Relaxed structures from a DFT study of RuC (P-6m2)

They can include metastable forms and reference structures, such as a clean host or a free molecule. Learned potentials proposed many of the starting structures, and made any amorphous part.

A crystal (1 C and 1 Ru atoms), relaxed in rev-vdW-DF2:
2
Lattice="2.9154 0 0 -1.4577 2.5248 0 0 0 2.6736" pbc="T T T"
Ru 0 0 0
C 1.458 0.842 1.337
